Relaxed structures: Cmcm InI(111) on Cc Cu2GeSe3(010)

1 cell of InI(111) on 1 of Cu2GeSe3(010), with [10-1] along [100]; the film is strained by +3.0% and −4.7% in the plane and +0.4% along its normal. The learned potential PET-MAD placed the film on the substrate, for up to three pairs of terminations. DFT then relaxed up to 6 Å on each side of the interface, with the rest of the substrate held and the rest of the film rigid, and the same atoms of each slab alone.

The interface (16 Cu, 8 Ge, 14 I, 14 In and 24 Se atoms), relaxed in r2SCAN+rVV10:
76
Lattice="6.7544 0 0 2.2289 6.4211 0 0 0 60.48" pbc="T T F"
Se 4.342 0.842 7.918
Se 2.066 3.983 8.013
Ge 4.053 3.005 8.683
Cu 8.474 6.187 8.811
Cu 3.401 0.118 10.013
Cu 7.79 3.293 10.089
Se 5.524 4.112 10.121
Se 1.08 0.874 10.158
Ge 6.646 0.155 12.058
Se 4.372 0.816 12.098
Cu 4.47 3.204 12.084
Se 2.186 4.075 12.083
Cu 3.364 0 14.096
Se 1.094 0.86 14.088
Ge 7.739 3.352 14.112
Se 5.472 4.036 14.086
Cu 6.667 0.034 16.002
Se 4.432 0.865 16.042
Se 2.169 4.075 16.029
Cu 4.404 3.244 16.069
Ge 3.247 0.141 17.959
Se 0.981 0.826 17.985
Cu 7.855 3.211 17.976
Se 5.585 4.07 17.984
Cu 6.741 0 19.987
Se 4.471 0.86 19.979
Ge 4.362 3.352 20.004
Se 2.095 4.036 19.978
Cu 3.29 0.034 21.894
Se 1.054 0.865 21.933
Se 5.546 4.075 21.921
Cu 7.782 3.244 21.961
Ge 6.624 0.141 23.851
Se 4.358 0.826 23.877
Cu 4.478 3.211 23.867
Se 2.208 4.07 23.875
Cu 5.544 6.371 25.819
Se 1.082 0.841 25.884
Ge 7.759 3.345 25.922
Se 5.485 4.003 25.871
Se 4.376 0.833 27.734
Se 2.221 4.046 27.839
Cu 8.812 6.42 27.785
Cu 4.471 3.209 27.912
Se 1.009 0.758 29.735
Cu 7.694 3.14 29.653
Ge 3.389 0.191 29.839
Se 5.541 4.103 29.828
In 4.519 2.126 31.594
I 2.031 3.829 32.074
In 0.272 0.597 32.454
I 5.18 6.06 33.258
In 0.821 2.246 35.433
I 4.419 2.792 35.537
I 7.963 5.28 36.137
In 4.587 5.824 36.405
In 4.008 1.377 38.586
I 0.693 1.97 38.763
I 4.275 4.447 39.433
In 7.713 5.045 39.606
In 0.465 0.519 41.864
I 3.905 1.112 42.042
I 7.487 3.588 42.712
In 4.171 4.186 42.885
In 5.906 6.082 45.143
I 0.363 0.254 45.321
I 3.945 2.73 45.991
In 7.383 3.328 46.164
In 2.236 5.211 48.466
I 5.638 5.819 48.59
I 6.974 1.9 49.299
In 3.641 2.443 49.553
In 5.398 4.563 51.584
I 2.006 4.987 51.83
I 3.345 1.115 52.534
In 6.914 1.67 52.558

The strained slab of Cmcm InI(111) alone (14 I and 14 In atoms), relaxed in r2SCAN+rVV10:
28
Lattice="6.7544 0 0 2.2289 6.4211 0 0 0 33.6" pbc="T T F"
In 4.547 3.009 6.61
I 1.354 3.561 6.63
I 4.925 6.112 7.346
In 6.016 0.109 7.606
In 1.065 2.209 9.609
I 4.474 2.762 9.876
I 8.023 5.254 10.587
In 4.671 5.865 10.724
In 4.042 1.338 13.018
I 0.728 1.932 13.195
I 4.309 4.408 13.865
In 7.747 5.006 14.038
In 0.5 0.48 16.297
I 3.94 1.073 16.474
I 7.521 3.549 17.144
In 4.205 4.147 17.317
In 5.941 6.043 19.576
I 0.397 0.215 19.753
I 3.979 2.691 20.423
In 7.417 3.289 20.596
In 2.27 5.172 22.898
I 5.672 5.78 23.023
I 7.009 1.861 23.731
In 3.675 2.404 23.985
In 5.432 4.524 26.016
I 2.04 4.948 26.262
I 3.38 1.076 26.966
In 6.948 1.631 26.99
